Relaxed structures from a DFT study of an O vacancy holding one H in amorphous In-Ga-Zn oxide (In:Ga:Zn = 1:2:1)

They can include metastable forms and reference structures, such as a clean host or a free molecule. Learned potentials proposed many of the starting structures, and made any amorphous part.

A periodic cell (Ga36HIn18O98Zn18, charge +1), relaxed in r2SCAN:
171
Lattice="12.9681 0 0 0 12.9681 0 0 0 12.9681" pbc="T T T"
O 0.09 1.51 0.024
In 8.568 12.79 0.035
Ga 11.43 8.426 0.08
Ga 5.792 10.782 0.158
Ga 1.222 6.317 0.252
O 2.691 7.591 0.29
O 11.632 10.285 0.308
O 12.745 5.008 0.469
O 5.197 5.212 0.575
O 6.824 9.3 0.697
Ga 8.623 9.793 0.715
O 0.013 7.733 0.825
O 9.705 8.252 0.778
In 11.163 1.464 0.902
Zn 2.646 3.631 0.886
O 7.142 11.859 1.137
Ga 1.527 1.14 1.2
O 3.396 1.85 1.162
O 7.659 3.627 1.161
Ga 9.189 6.498 1.166
O 4.627 11.902 1.197
Zn 3.824 6.494 1.441
O 1.8 10.243 1.398
O 2.253 5.358 1.491
O 9.158 1.136 1.56
Ga 6.568 5.009 1.791
O 7.478 6.584 1.765
Ga 0.824 8.872 2.045
Ga 12.854 4.152 2.085
Ga 11.257 10.952 2.068
O 11.715 12.695 2.062
O 1.147 2.76 2.205
O 11.336 3.087 2.232
Zn 6.378 8.161 2.235
O 9.415 10.656 2.237
O 10.421 5.799 2.28
Ga 7.943 2.215 2.362
Ga 6.012 12.584 2.424
O 6.3 1.45 2.456
In 2.934 11.587 2.551
O 1.337 12.901 2.599
Zn 4.435 1.912 2.794
O 4.619 7.58 2.81
O 12.18 9.527 2.86
O 1.724 7.954 3.364
O 4.257 0.071 3.534
O 6.255 4.759 3.573
Ga 12.713 0.167 3.664
O 8.742 2.985 3.833
O 3.65 3.363 3.752
O 0.408 4.742 3.826
O 7.282 8.756 3.84
Ga 10.598 2.795 3.901
Ga 3.461 8.442 3.927
Ga 10.586 5.931 4.044
O 6.65 11.759 3.957
O 3.604 10.31 4.068
In 8.351 10.598 4.112
In 1.69 3.048 4.244
Zn 0.743 6.606 4.284
O 11.28 1.215 4.403
Ga 11.562 9.025 4.522
O 11.809 7.174 4.62
O 12.052 11.659 4.614
Ga 4.853 4.291 4.706
O 0.986 1.175 4.848
O 10.95 4.304 4.952
O 9.074 6.347 5.048
O 9.848 9.368 5.037
In 7.748 4.278 5.144
Ga 7.641 7.602 5.165
In 5.07 12.262 5.237
O 5.995 3.116 5.603
Zn 10.608 12.873 5.737
O 3.344 8.238 5.793
O 4.157 5.339 6.043
O 12.645 9.287 6.027
Zn 3.021 10.119 6.04
Ga 1.862 0.309 6.141
O 6.919 6.118 6.1
O 8.867 11.524 6.109
Ga 12.809 11.099 6.216
O 1.646 11.429 6.154
O 1.615 3.612 6.309
In 12.63 4.479 6.279
O 0.846 6.353 6.282
O 9.395 1.296 6.538
O 7.647 8.754 6.648
O 3.618 0.4 6.687
Zn 2.751 6.631 6.667
O 6.181 0.278 6.793
O 4.922 10.669 6.766
Ga 9.235 9.747 6.856
O 8.788 4.105 6.989
In 9.302 6.221 7.23
In 12.347 7.573 7.186
Ga 5.507 5.79 7.256
O 11.679 12.058 7.253
In 5.532 2.329 7.426
Ga 10.02 2.733 7.396
O 11.863 2.783 7.361
Zn 5.908 9.077 7.426
In 8.224 0.035 7.641
O 11.385 5.647 7.601
O 10.249 8.128 7.569
O 1.212 0.795 7.82
Ga 2.423 3.876 7.937
Ga 5.386 12 7.976
O 5.293 7.366 8.136
O 5.928 4.342 8.256
O 2.817 5.625 8.427
O 3.672 2.489 8.516
Ga 0.067 2.029 8.598
O 9.269 10.349 8.644
Ga 2.873 0.646 8.665
H 1.06 10.72 8.714
O 7.04 1.887 8.847
Zn 10.759 11.721 8.844
O 6.932 12.024 9.019
O 1.068 3.513 9.125
O 12.726 8.232 9.149
In 7.733 3.934 9.177
O 4.109 12.301 9.234
O 9.755 3.082 9.252
Zn 10.748 4.814 9.33
O 8.927 5.763 9.29
O 9.507 0.086 9.387
O 5.86 9.581 9.516
In 10.389 8.678 9.68
Ga 5.457 7.82 9.931
Ga 0.4 9.967 9.893
O 12.334 1.478 10.197
Ga 2.967 6.013 10.23
O 11.492 10.435 10.22
O 2.197 1.053 10.335
In 7.781 10.408 10.28
In 6.598 0.687 10.53
Zn 12.754 6.832 10.533
O 3.677 7.701 10.47
Zn 4.68 10.954 10.502
O 8.533 8.483 10.553
In 10.252 1.544 10.656
O 11.964 4.991 10.716
In 3.491 2.687 10.799
O 4.169 4.72 10.816
Zn 0.625 4.035 11.043
Zn 8.382 6.65 11.065
O 6.371 6.722 11.055
O 7.132 4.048 11.253
O 1.421 6.079 11.267
Ga 0.724 0.704 11.418
O 11.277 7.728 11.392
O 1.422 9.526 11.371
O 0.121 11.922 11.419
O 4.948 1.407 11.507
O 6.353 11.648 11.5
O 8.119 1.471 11.737
Ga 5.697 5.159 11.747
Ga 11.336 11.419 11.833
Ga 2.994 8.723 11.906
O 2.007 3.284 12.056
O 4.288 10.022 12.109
O 10.571 0.081 12.246
O 9.042 10.832 12.153
O 10.221 2.976 12.324
Ga 8.389 3.366 12.446
Zn 11.064 4.805 12.469
O 9.213 5.556 12.512
Zn 1.367 11.075 12.681
O 2.175 12.855 12.828
Zn 4.03 0.427 12.873

A periodic cell (Ga36HIn18O98Zn18, charge +1), relaxed in HSE06:
171
Lattice="12.9681 0 0 0 12.9681 0 0 0 12.9681" pbc="T T T"
O 0.082 1.499 0.03
In 8.574 12.772 0.04
Ga 11.415 8.445 0.082
Ga 5.782 10.784 0.158
Ga 1.211 6.324 0.256
O 2.682 7.59 0.275
O 11.605 10.304 0.312
O 12.73 5.023 0.479
O 5.215 5.219 0.555
O 6.808 9.315 0.737
Ga 8.605 9.801 0.731
O 0.003 7.756 0.816
O 9.703 8.274 0.799
In 11.159 1.459 0.898
Zn 2.629 3.623 0.868
O 7.124 11.876 1.123
Ga 1.527 1.138 1.2
O 3.395 1.853 1.183
O 7.645 3.6 1.151
Ga 9.178 6.519 1.18
O 4.621 11.903 1.204
Zn 3.824 6.49 1.416
O 1.792 10.255 1.397
O 9.149 1.151 1.532
O 2.253 5.355 1.468
Ga 6.571 4.996 1.781
O 7.468 6.574 1.788
Ga 0.808 8.891 2.042
Ga 12.858 4.145 2.077
Ga 11.237 10.967 2.072
O 11.699 12.708 2.077
O 1.143 2.753 2.206
O 11.333 3.087 2.216
O 10.372 5.805 2.317
Zn 6.369 8.154 2.267
O 9.398 10.67 2.252
Ga 7.941 2.211 2.375
Ga 6.013 12.574 2.429
O 6.308 1.434 2.493
In 2.935 11.579 2.558
O 1.337 12.886 2.581
Zn 4.432 1.897 2.815
O 4.602 7.564 2.808
O 12.17 9.552 2.867
O 1.699 7.949 3.345
O 4.266 0.045 3.549
O 6.243 4.682 3.546
Ga 12.728 0.177 3.661
O 8.752 2.99 3.837
O 3.644 3.328 3.797
O 0.414 4.735 3.807
Ga 10.61 2.816 3.891
Ga 3.433 8.422 3.911
O 7.294 8.751 3.866
O 3.576 10.281 4.042
O 6.658 11.755 3.961
Ga 10.57 5.941 4.069
In 8.347 10.588 4.13
In 1.68 3.054 4.245
Zn 0.72 6.601 4.275
O 11.321 1.255 4.41
Ga 11.554 9.026 4.522
O 11.798 7.184 4.608
O 12.06 11.688 4.623
Ga 4.853 4.28 4.714
O 1.033 1.164 4.827
O 10.97 4.316 4.952
In 7.734 4.263 5.149
O 9.086 6.36 5.117
O 9.852 9.385 5.053
Ga 7.633 7.585 5.182
In 5.115 12.307 5.249
O 5.996 3.117 5.626
O 3.325 8.228 5.774
Zn 10.655 12.916 5.75
O 6.828 6.093 5.979
O 12.631 9.289 6.025
Zn 3.048 10.124 6.013
Ga 1.873 0.291 6.136
O 4.128 5.295 6.064
O 8.826 11.496 6.131
Ga 12.813 11.096 6.21
O 1.647 11.419 6.157
O 1.586 3.623 6.308
In 12.623 4.485 6.296
O 0.828 6.36 6.279
O 9.393 1.283 6.549
O 3.622 0.37 6.698
Zn 2.74 6.626 6.663
O 7.665 8.702 6.682
O 4.95 10.689 6.749
O 6.187 0.305 6.814
Ga 9.229 9.734 6.87
O 8.8 4.115 6.977
Ga 5.504 5.789 7.228
In 12.368 7.59 7.201
O 11.686 12.051 7.25
In 9.365 6.217 7.251
Ga 10.007 2.728 7.399
O 11.85 2.795 7.381
Zn 5.919 9.086 7.425
In 5.552 2.362 7.454
In 8.23 0.008 7.639
O 11.413 5.657 7.622
O 10.277 8.134 7.6
O 1.222 0.809 7.803
Ga 2.418 3.88 7.924
Ga 5.379 12.017 7.973
O 5.302 7.361 8.112
O 5.964 4.367 8.247
O 2.801 5.623 8.433
O 3.676 2.499 8.495
Ga 2.881 0.648 8.647
Ga 0.075 2.028 8.595
O 9.27 10.351 8.655
H 1.061 10.73 8.698
Zn 10.765 11.722 8.841
O 7.021 1.906 8.879
O 6.927 12.027 9.02
O 1.071 3.51 9.117
O 12.762 8.233 9.149
In 7.74 3.942 9.193
O 4.108 12.298 9.233
O 9.745 3.075 9.251
Zn 10.756 4.792 9.34
O 8.937 5.754 9.279
O 9.522 0.104 9.362
O 5.865 9.565 9.509
In 10.391 8.708 9.693
Ga 5.463 7.801 9.907
Ga 0.417 9.959 9.879
O 12.34 1.478 10.194
Ga 2.968 6.003 10.232
O 11.511 10.452 10.22
O 2.196 1.067 10.307
In 7.77 10.401 10.287
In 6.576 0.672 10.527
Zn 12.75 6.838 10.541
O 3.694 7.681 10.472
O 8.539 8.493 10.544
Zn 4.684 10.933 10.491
In 10.266 1.535 10.644
O 11.958 5 10.73
In 3.488 2.682 10.783
O 4.171 4.707 10.813
Zn 0.63 4.048 11.031
O 6.378 6.701 11.021
Zn 8.393 6.659 11.065
O 7.148 4.04 11.26
O 1.423 6.077 11.268
O 1.463 9.55 11.343
Ga 0.745 0.719 11.421
O 11.292 7.777 11.382
O 0.153 11.935 11.418
O 4.941 1.414 11.495
O 6.337 11.637 11.491
O 8.094 1.425 11.738
Ga 5.705 5.15 11.732
Ga 11.39 11.439 11.833
Ga 3.006 8.713 11.896
O 2.005 3.264 12.037
O 4.284 10.02 12.111
O 10.567 0.071 12.234
O 8.991 10.828 12.164
O 10.188 2.963 12.3
Ga 8.346 3.259 12.444
Zn 11.037 4.8 12.475
O 9.237 5.622 12.523
Zn 1.423 11.088 12.663
O 2.183 12.889 12.806
Zn 4.042 0.451 12.893

A periodic cell (Ga36HIn18O98Zn18, net moment 1 μB), relaxed in r2SCAN:
171
Lattice="12.9681 0 0 0 12.9681 0 0 0 12.9681" pbc="T T T"
O 0.091 1.412 0.109
Ga 11.488 8.469 0.065
Ga 1.193 6.28 0.255
O 2.71 7.501 0.261
O 2.276 12.547 0.338
O 11.816 10.316 0.371
O 12.711 4.95 0.489
O 5.177 5.212 0.532
O 6.857 9.246 0.595
O 9.759 8.328 0.747
Zn 2.61 3.587 0.809
Ga 8.623 9.905 0.79
In 11.111 1.397 0.935
O 12.952 7.669 0.874
O 4.802 11.852 1.045
O 3.344 1.836 1.126
O 7.648 3.633 1.1
Ga 9.167 6.592 1.109
O 7.36 11.674 1.155
Ga 1.522 1.061 1.317
O 9.089 1.117 1.429
O 2.224 5.296 1.481
Zn 3.806 6.444 1.463
O 1.821 10.092 1.502
Ga 6.568 5.024 1.725
O 7.459 6.611 1.743
Ga 12.863 4.093 2.112
Ga 0.795 8.773 2.145
O 11.738 12.681 2.121
O 11.307 3.054 2.218
O 10.276 5.731 2.245
Zn 6.374 8.198 2.196
Ga 11.329 10.925 2.164
O 6.32 1.392 2.287
Ga 7.934 2.216 2.3
O 1.116 2.687 2.268
Ga 6.114 12.507 2.299
O 9.52 10.571 2.35
In 2.973 11.598 2.377
Zn 4.468 1.878 2.716
O 4.62 7.598 2.771
O 1.352 12.902 2.796
O 12.22 9.497 2.974
O 4.333 0.009 3.328
O 1.764 7.848 3.394
O 6.21 4.669 3.474
Ga 12.732 0.153 3.775
O 8.712 2.954 3.799
O 3.638 3.244 3.776
O 7.279 8.788 3.827
Ga 10.571 2.773 3.893
O 0.403 4.664 3.87
Ga 3.478 8.47 3.904
O 6.714 11.756 3.892
Ga 10.517 5.899 3.994
O 3.607 10.345 4.026
In 8.4 10.597 4.139
In 1.682 2.941 4.31
Zn 0.739 6.544 4.314
O 11.292 1.223 4.434
O 11.807 7.088 4.464
Ga 11.549 8.899 4.603
Ga 4.819 4.277 4.658
O 12.005 11.639 4.674
O 10.893 4.292 4.931
O 0.965 1.124 5.069
In 7.718 4.29 5.103
O 9.066 6.376 5.086
Ga 7.609 7.613 5.142
O 9.839 9.288 5.104
In 5.059 12.18 5.067
O 5.984 3.159 5.582
O 3.385 8.251 5.77
Zn 10.624 12.865 5.786
O 6.746 6.126 5.865
O 4.061 5.289 6.013
Zn 3.028 10.129 6.034
O 12.598 9.187 6.121
O 8.884 11.507 6.107
In 12.596 4.523 6.235
Ga 12.77 11.013 6.248
Ga 1.93 0.221 6.293
O 1.547 3.624 6.332
O 0.8 6.398 6.308
O 1.598 11.349 6.294
O 3.733 0.184 6.488
O 9.412 1.303 6.532
O 6.198 0.37 6.628
Zn 2.721 6.668 6.637
O 7.657 8.678 6.701
O 4.903 10.688 6.732
O 8.779 4.154 6.949
Ga 9.229 9.73 6.876
Ga 5.463 5.812 7.152
In 9.373 6.282 7.231
O 11.7 12.03 7.307
In 5.464 2.377 7.393
Ga 10.013 2.773 7.354
O 11.87 2.795 7.35
Zn 5.852 9.109 7.367
In 8.127 0.082 7.573
O 11.377 5.637 7.618
In 12.507 7.597 7.561
O 10.329 8.183 7.723
Ga 5.17 12.232 7.777
Ga 2.431 3.924 7.909
O 1.284 0.693 7.992
O 5.24 7.373 8.056
O 5.937 4.417 8.187
O 2.695 5.7 8.411
O 3.676 2.65 8.456
Ga 0.101 2.042 8.55
O 9.17 10.39 8.64
O 6.968 1.917 8.811
Zn 10.679 11.77 8.846
H 0.279 9.194 8.937
O 6.777 12.04 8.853
In 7.693 3.962 9.128
O 9.71 3.116 9.206
O 1.13 3.452 9.175
Ga 2.402 12.822 9.218
O 9.407 0.114 9.336
O 8.884 5.815 9.261
O 4.261 12.578 9.326
Zn 10.685 4.842 9.35
O 5.649 9.582 9.434
O 2.178 11.018 9.461
In 10.217 8.824 9.78
Ga 5.333 7.803 9.861
O 12.248 1.491 10.126
In 7.536 10.431 10.073
Zn 4.088 10.706 10.132
Ga 2.888 6.033 10.216
Ga 0.564 10.329 10.152
O 11.46 10.518 10.199
In 6.38 0.63 10.404
O 3.56 7.741 10.435
Zn 12.672 6.771 10.461
In 10.144 1.569 10.597
In 3.377 2.653 10.612
O 8.355 8.573 10.577
O 2.101 0.891 10.669
O 4.081 4.731 10.781
O 11.884 4.966 10.758
Zn 0.574 4.06 11.045
O 6.267 6.728 10.987
Zn 8.265 6.687 11.026
O 7.107 4.107 11.212
O 1.335 6.09 11.254
O 11.41 7.927 11.275
Ga 0.436 0.754 11.419
O 0.099 11.885 11.427
O 4.856 1.466 11.501
O 6.662 11.715 11.534
O 7.991 1.46 11.61
O 1.295 9.445 11.609
Ga 5.615 5.153 11.691
O 4.308 10.022 11.943
Ga 11.171 11.36 11.886
O 1.972 3.277 11.986
Ga 2.961 8.735 11.963
O 10.588 0.145 12.178
O 9.295 10.827 12.242
O 10.113 2.983 12.274
Ga 8.257 3.228 12.374
O 9.249 5.736 12.438
Zn 10.977 4.773 12.534
Zn 3.958 0.411 12.816
In 8.48 12.771 12.816
Ga 5.834 10.711 12.945
Zn 1.165 11 12.892

A periodic cell (Ga36HIn18O98Zn18, net moment 1 μB), relaxed in HSE06:
171
Lattice="12.9681 0 0 0 12.9681 0 0 0 12.9681" pbc="T T T"
O 0.094 1.399 0.111
Ga 11.481 8.48 0.07
Ga 1.191 6.286 0.259
O 2.707 7.503 0.252
O 2.283 12.55 0.342
O 11.812 10.321 0.385
O 12.705 4.961 0.496
O 5.201 5.224 0.522
O 6.862 9.265 0.626
Zn 2.597 3.578 0.779
O 9.764 8.342 0.773
Ga 8.626 9.914 0.81
In 11.122 1.384 0.944
O 12.949 7.682 0.871
O 4.808 11.843 1.044
O 3.349 1.837 1.129
O 7.638 3.616 1.098
Ga 9.168 6.606 1.124
O 7.358 11.696 1.146
Ga 1.529 1.055 1.318
O 9.097 1.137 1.416
Zn 3.811 6.445 1.442
O 2.233 5.29 1.454
O 1.808 10.1 1.515
Ga 6.576 5.018 1.726
O 7.457 6.605 1.749
Ga 12.87 4.087 2.102
Ga 0.781 8.783 2.15
O 11.726 12.683 2.137
O 11.316 3.047 2.209
Zn 6.372 8.191 2.215
Ga 11.317 10.929 2.171
O 6.332 1.383 2.324
Ga 7.939 2.215 2.309
O 1.123 2.685 2.261
O 10.247 5.737 2.276
Ga 6.116 12.501 2.299
O 9.509 10.584 2.372
In 2.969 11.592 2.382
Zn 4.465 1.865 2.722
O 4.61 7.593 2.769
O 1.348 12.894 2.787
O 12.212 9.511 2.987
O 4.338 12.958 3.327
O 1.747 7.841 3.383
O 6.211 4.636 3.469
Ga 12.738 0.158 3.778
O 8.724 2.961 3.801
O 3.641 3.22 3.807
O 0.414 4.66 3.848
O 7.298 8.777 3.837
Ga 10.585 2.786 3.888
Ga 3.457 8.457 3.893
O 6.715 11.749 3.891
Ga 10.519 5.908 4.014
O 3.583 10.325 4.001
In 8.391 10.588 4.154
In 1.68 2.955 4.303
Zn 0.724 6.538 4.313
O 11.31 1.242 4.438
O 11.803 7.104 4.461
Ga 11.544 8.909 4.611
Ga 4.823 4.27 4.661
O 12.013 11.656 4.685
O 10.922 4.299 4.927
O 0.995 1.131 5.05
In 7.713 4.271 5.112
O 9.089 6.391 5.128
O 9.84 9.302 5.118
In 5.092 12.226 5.072
Ga 7.626 7.607 5.153
O 5.983 3.166 5.604
O 6.748 6.112 5.831
O 3.364 8.252 5.756
Zn 10.638 12.882 5.79
O 4.071 5.293 6.008
Zn 3.04 10.147 5.996
O 12.58 9.198 6.135
O 8.86 11.498 6.112
Ga 1.937 0.22 6.282
O 1.537 3.637 6.326
In 12.594 4.517 6.255
O 0.787 6.396 6.311
Ga 12.771 11.022 6.253
O 1.595 11.355 6.29
O 3.737 0.173 6.474
O 9.402 1.292 6.541
O 6.196 0.393 6.644
Zn 2.718 6.666 6.639
O 7.647 8.678 6.699
O 4.917 10.708 6.704
O 8.793 4.149 6.936
Ga 9.214 9.725 6.881
Ga 5.48 5.809 7.131
In 9.393 6.265 7.245
Zn 5.835 9.11 7.344
O 11.697 12.032 7.309
In 5.478 2.404 7.419
Ga 10.005 2.761 7.358
O 11.86 2.79 7.358
In 12.494 7.597 7.546
In 8.123 0.065 7.566
O 11.385 5.633 7.625
O 10.319 8.175 7.743
Ga 5.158 12.241 7.766
Ga 2.419 3.922 7.906
O 1.29 0.695 7.978
O 5.238 7.365 8.034
O 5.97 4.432 8.18
O 2.687 5.691 8.418
Ga 0.096 2.027 8.547
O 3.684 2.672 8.456
O 9.161 10.393 8.638
O 6.95 1.929 8.839
Zn 10.671 11.778 8.847
O 6.767 12.047 8.849
H 0.244 9.182 8.966
In 7.697 3.961 9.147
O 9.702 3.109 9.203
O 1.113 3.445 9.155
Ga 2.386 12.807 9.211
O 9.403 0.133 9.322
O 8.883 5.801 9.256
O 4.239 12.555 9.306
Zn 10.686 4.827 9.354
O 5.641 9.568 9.412
O 2.156 11.012 9.457
Ga 5.329 7.789 9.835
In 10.224 8.848 9.781
In 7.512 10.417 10.043
O 12.245 1.478 10.122
Zn 4.078 10.697 10.123
Ga 2.893 6.019 10.219
Ga 0.557 10.328 10.167
O 11.444 10.541 10.211
In 6.391 0.613 10.406
O 3.571 7.723 10.435
Zn 12.671 6.782 10.483
O 2.086 0.891 10.646
In 10.146 1.566 10.594
In 3.385 2.635 10.603
O 8.37 8.596 10.577
O 4.087 4.72 10.785
O 11.885 4.978 10.758
Zn 0.583 4.07 11.018
O 6.272 6.719 10.956
Zn 8.273 6.704 11.021
O 7.114 4.101 11.22
O 1.34 6.09 11.255
O 11.417 7.961 11.275
Ga 0.435 0.748 11.419
O 0.099 11.881 11.437
O 4.848 1.435 11.473
O 6.67 11.686 11.516
O 7.978 1.433 11.621
O 1.317 9.454 11.609
Ga 5.624 5.154 11.683
O 4.317 10.012 11.932
Ga 11.174 11.367 11.903
O 1.977 3.266 11.954
Ga 2.973 8.727 11.955
O 10.595 0.157 12.178
O 10.09 2.987 12.246
O 9.312 10.847 12.287
Ga 8.24 3.191 12.378
O 9.268 5.784 12.446
Zn 10.967 4.772 12.527
Zn 3.97 0.41 12.831
In 8.497 12.772 12.828
Ga 5.841 10.709 12.939
Zn 1.183 11 12.894

A periodic cell (Ga36HIn18O98Zn18, charge -1), relaxed in r2SCAN:
171
Lattice="12.9681 0 0 0 12.9681 0 0 0 12.9681" pbc="T T T"
Ga 11.487 8.447 0.042
Ga 5.849 10.724 0.013
O 0.087 1.39 0.098
Ga 1.179 6.293 0.22
O 2.702 7.525 0.24
O 2.258 12.54 0.329
O 11.802 10.305 0.371
O 12.698 4.955 0.485
O 5.176 5.223 0.536
O 6.86 9.244 0.621
Zn 2.569 3.592 0.817
O 9.763 8.303 0.766
Ga 8.627 9.865 0.807
In 11.111 1.372 0.936
O 12.954 7.675 0.875
O 3.321 1.838 1.125
O 7.635 3.621 1.096
Ga 9.167 6.562 1.106
O 4.77 11.85 1.067
O 7.311 11.697 1.166
Ga 1.508 1.051 1.312
O 9.086 1.105 1.446
Zn 3.788 6.461 1.444
O 2.211 5.318 1.46
O 1.783 10.1 1.503
Ga 6.56 5.013 1.731
O 7.458 6.596 1.748
Ga 12.833 4.091 2.102
O 11.738 12.653 2.131
O 11.298 3.025 2.216
O 10.266 5.684 2.235
Zn 6.361 8.178 2.196
Ga 0.776 8.769 2.158
Ga 11.315 10.899 2.17
O 6.301 1.395 2.309
Ga 7.921 2.207 2.297
O 1.1 2.687 2.251
Ga 6.08 12.511 2.326
O 9.497 10.575 2.352
In 2.956 11.588 2.382
Zn 4.446 1.879 2.714
O 4.604 7.595 2.772
O 1.349 12.905 2.8
O 12.207 9.487 2.997
O 4.309 0.015 3.348
O 1.755 7.845 3.401
O 6.196 4.658 3.48
Ga 12.729 0.118 3.791
O 8.697 2.936 3.799
O 3.616 3.251 3.765
O 7.273 8.767 3.812
Ga 10.557 2.745 3.891
O 0.391 4.644 3.857
Ga 3.465 8.464 3.914
O 6.683 11.736 3.908
Ga 10.509 5.876 3.984
O 3.588 10.339 4.035
In 8.381 10.579 4.152
In 1.662 2.92 4.301
Zn 0.726 6.527 4.309
O 11.283 1.194 4.425
O 11.8 7.072 4.415
Ga 11.555 8.875 4.644
Ga 4.801 4.266 4.664
O 12.029 11.611 4.71
O 10.885 4.265 4.916
O 0.957 1.105 5.078
In 7.699 4.268 5.106
O 9.041 6.338 5.055
Ga 7.6 7.594 5.133
O 9.827 9.26 5.089
In 5.04 12.194 5.092
O 5.955 3.136 5.586
O 3.378 8.243 5.779
Zn 10.63 12.846 5.791
O 6.747 6.113 5.887
O 4.06 5.303 6.003
Zn 3.019 10.117 6.055
O 8.898 11.488 6.093
In 12.592 4.493 6.224
O 12.573 9.149 6.181
Ga 1.922 0.206 6.309
O 1.559 3.601 6.325
O 0.783 6.359 6.284
Ga 12.761 10.977 6.314
O 1.595 11.337 6.314
O 3.729 0.207 6.508
O 9.404 1.297 6.513
O 6.22 0.351 6.632
Zn 2.688 6.649 6.623
O 7.616 8.706 6.651
O 4.89 10.691 6.76
O 8.754 4.119 6.945
Ga 9.225 9.685 6.872
Ga 5.449 5.809 7.166
In 9.362 6.242 7.21
O 11.874 2.741 7.319
Ga 10.016 2.757 7.349
O 11.693 12.058 7.318
In 5.448 2.35 7.406
Zn 5.855 9.111 7.381
In 8.169 0.047 7.573
O 11.331 5.557 7.568
In 12.554 7.524 7.688
O 10.255 8.133 7.683
Ga 5.249 12.207 7.803
Ga 2.424 3.911 7.914
O 1.318 0.693 8.019
O 5.261 7.373 8.075
O 5.923 4.401 8.185
O 2.731 5.684 8.404
Ga 0.098 2.027 8.544
O 3.667 2.643 8.491
O 9.178 10.363 8.618
H 0.251 10.004 8.698
O 6.965 1.91 8.815
Zn 10.707 11.717 8.872
O 6.843 12.009 8.858
O 1.095 3.469 9.149
In 7.691 3.946 9.119
O 9.717 3.099 9.198
Ga 2.547 12.93 9.217
O 9.437 0.1 9.331
Zn 10.699 4.831 9.33
O 8.873 5.785 9.256
O 4.414 12.742 9.341
O 5.705 9.591 9.454
O 2.423 11.131 9.539
In 10.267 8.758 9.752
Ga 5.354 7.816 9.876
O 12.256 1.493 10.127
In 7.61 10.426 10.107
Ga 0.718 10.494 10.096
Ga 2.879 6.054 10.21
Zn 4.233 10.774 10.195
Zn 12.718 6.857 10.263
O 11.33 10.498 10.273
In 6.373 0.641 10.41
O 3.578 7.751 10.426
In 10.149 1.555 10.599
O 8.402 8.557 10.588
O 2.139 0.938 10.688
In 3.411 2.695 10.662
O 11.893 5.013 10.728
O 4.088 4.762 10.79
Zn 0.572 4.108 11.012
O 6.284 6.742 11.005
Zn 8.287 6.676 11.012
O 7.095 4.097 11.207
O 1.323 6.121 11.234
O 11.395 7.841 11.302
Ga 0.458 0.758 11.4
O 0.113 11.89 11.369
O 1.333 9.491 11.532
O 6.634 11.713 11.527
O 4.878 1.498 11.559
O 7.997 1.464 11.617
Ga 5.627 5.168 11.698
Ga 2.974 8.754 11.939
Ga 11.125 11.334 11.894
O 1.956 3.32 11.98
O 4.355 10.004 11.977
O 10.579 0.126 12.192
O 10.126 2.98 12.266
O 9.237 10.832 12.28
Ga 8.275 3.255 12.369
O 9.217 5.689 12.44
Zn 10.992 4.795 12.475
Zn 3.943 0.412 12.821
In 8.457 12.776 12.835
Zn 1.142 10.988 12.877
